Relaxed crystal structures

Cm2SeF4 (R-3m), relaxed in r2SCAN:
{"group": "R-3m", "cell": {"a": 4.089, "c": 22.729}, "sites": [["Cm", "6c", 0, 0, 0.2434], ["Se", "3a", 0, 0, 0], ["F", "6c", 0, 0, 0.1397], ["F", "6c", 0, 0, 0.4317]]}

NaCa2CmSe4 (I4/mmm), relaxed in r2SCAN:
{"group": "I4/mmm", "cell": {"a": 5.909, "c": 11.988}, "sites": [["Cm", "2a", 0, 0, 0], ["Na", "2b", 0, 0, 0.5], ["Ca", "4d", 0, 0.5, 0.25], ["Se", "4c", 0, 0.5, 0], ["Se", "4e", 0, 0, 0.2415]]}

NaCa2CmTe4 (I4/mmm), relaxed in r2SCAN:
{"group": "I4/mmm", "cell": {"a": 6.349, "c": 12.856}, "sites": [["Cm", "2a", 0, 0, 0], ["Na", "2b", 0, 0, 0.5], ["Ca", "4d", 0, 0.5, 0.25], ["Te", "4c", 0, 0.5, 0], ["Te", "4e", 0, 0, 0.2425]]}

NaBa2CmTe4 (I4/mmm), relaxed in r2SCAN:
{"group": "I4/mmm", "cell": {"a": 6.716, "c": 13.957}, "sites": [["Cm", "2a", 0, 0, 0], ["Na", "2b", 0, 0, 0.5], ["Ba", "4d", 0, 0.5, 0.25], ["Te", "4c", 0, 0.5, 0], ["Te", "4e", 0, 0, 0.2223]]}

TlPb2CmTe4 (I4/mmm), relaxed in r2SCAN:
{"group": "I4/mmm", "cell": {"a": 6.531, "c": 13.131}, "sites": [["Cm", "2a", 0, 0, 0], ["Tl", "2b", 0, 0, 0.5], ["Pb", "4d", 0, 0.5, 0.25], ["Te", "4c", 0, 0.5, 0], ["Te", "4e", 0, 0, 0.2369]]}

Na2AcCmTe4 (I-4m2), relaxed in r2SCAN:
{"group": "I-4m2", "cell": {"a": 6.487, "c": 13.337}, "sites": [["Cm", "2a", 0, 0, 0], ["Na", "2b", 0, 0, 0.5], ["Ac", "2c", 0, 0.5, 0.25], ["Na", "2d", 0, 0.5, 0.75], ["Te", "4e", 0, 0, 0.2341], ["Te", "4f", 0, 0.5, 0.0009]]}

Na2AcCmPo4 (I-4m2), relaxed in r2SCAN:
{"group": "I-4m2", "cell": {"a": 6.642, "c": 13.598}, "sites": [["Cm", "2a", 0, 0, 0], ["Na", "2b", 0, 0, 0.5], ["Ac", "2c", 0, 0.5, 0.25], ["Na", "2d", 0, 0.5, 0.75], ["Po", "4e", 0, 0, 0.2358], ["Po", "4f", 0, 0.5, -0.0002]]}

Ac3CmBi4 (I4/mmm), relaxed in r2SCAN:
{"group": "I4/mmm", "cell": {"a": 6.809, "c": 13.584}, "sites": [["Cm", "2a", 0, 0, 0], ["Ac", "2b", 0, 0, 0.5], ["Ac", "4d", 0, 0.5, 0.25], ["Bi", "4c", 0, 0.5, 0], ["Bi", "4e", 0, 0, 0.2419]]}

Ac3CmSb4 (I4/mmm), relaxed in r2SCAN:
{"group": "I4/mmm", "cell": {"a": 6.707, "c": 13.378}, "sites": [["Cm", "2a", 0, 0, 0], ["Ac", "2b", 0, 0, 0.5], ["Ac", "4d", 0, 0.5, 0.25], ["Sb", "4c", 0, 0.5, 0], ["Sb", "4e", 0, 0, 0.2415]]}

AcCmIn2Po4 (I-4m2), relaxed in r2SCAN:
{"group": "I-4m2", "cell": {"a": 6.743, "c": 13.719}, "sites": [["Cm", "2a", 0, 0, 0], ["In", "2b", 0, 0, 0.5], ["Ac", "2c", 0, 0.5, 0.25], ["In", "2d", 0, 0.5, 0.75], ["Po", "4e", 0, 0, 0.2338], ["Po", "4f", 0, 0.5, 0.0018]]}

AcCmTl2Po4 (I-4m2), relaxed in r2SCAN:
{"group": "I-4m2", "cell": {"a": 6.788, "c": 13.821}, "sites": [["Cm", "2a", 0, 0, 0], ["Tl", "2b", 0, 0, 0.5], ["Ac", "2c", 0, 0.5, 0.25], ["Tl", "2d", 0, 0.5, 0.75], ["Po", "4e", 0, 0, 0.2314], ["Po", "4f", 0, 0.5, 0.0046]]}

CmTlPb2Po4 (I4/mmm), relaxed in r2SCAN:
{"group": "I4/mmm", "cell": {"a": 6.667, "c": 13.405}, "sites": [["Cm", "2a", 0, 0, 0], ["Tl", "2b", 0, 0, 0.5], ["Pb", "4d", 0, 0.5, 0.25], ["Po", "4c", 0, 0.5, 0], ["Po", "4e", 0, 0, 0.2385]]}

CmTlPb2Po4 (I-4m2), relaxed in r2SCAN:
{"group": "I-4m2", "cell": {"a": 6.675, "c": 13.302}, "sites": [["Cm", "2a", 0, 0, 0], ["Pb", "2b", 0, 0, 0.5], ["Pb", "2c", 0, 0.5, 0.25], ["Tl", "2d", 0, 0.5, 0.75], ["Po", "4e", 0, 0, 0.2416], ["Po", "4f", 0, 0.5, 0.0037]]}

Na2AcCmPo4 (R-3m), relaxed in r2SCAN:
{"group": "R-3m", "cell": {"a": 4.736, "c": 46.236}, "sites": [["Cm", "3a", 0, 0, 0], ["Ac", "3b", 0, 0, 0.5], ["Na", "6c", 0, 0, 0.2521], ["Po", "6c", 0, 0, 0.123], ["Po", "6c", 0, 0, 0.3719]]}

Na2AcCmPo4 (P2/m), relaxed in r2SCAN:
{"group": "P2/m", "cell": {"a": 8.211, "b": 4.736, "c": 8.184, "beta": 109.51}, "sites": [["Cm", "1a", 0, 0, 0], ["Ac", "1e", 0.5, 0.5, 0], ["Na", "1f", 0, 0.5, 0.5], ["Na", "1g", 0.5, 0, 0.5], ["Po", "2m", 0.7629, 0, 0.2497], ["Po", "2n", 0.2351, 0.5, 0.242]]}
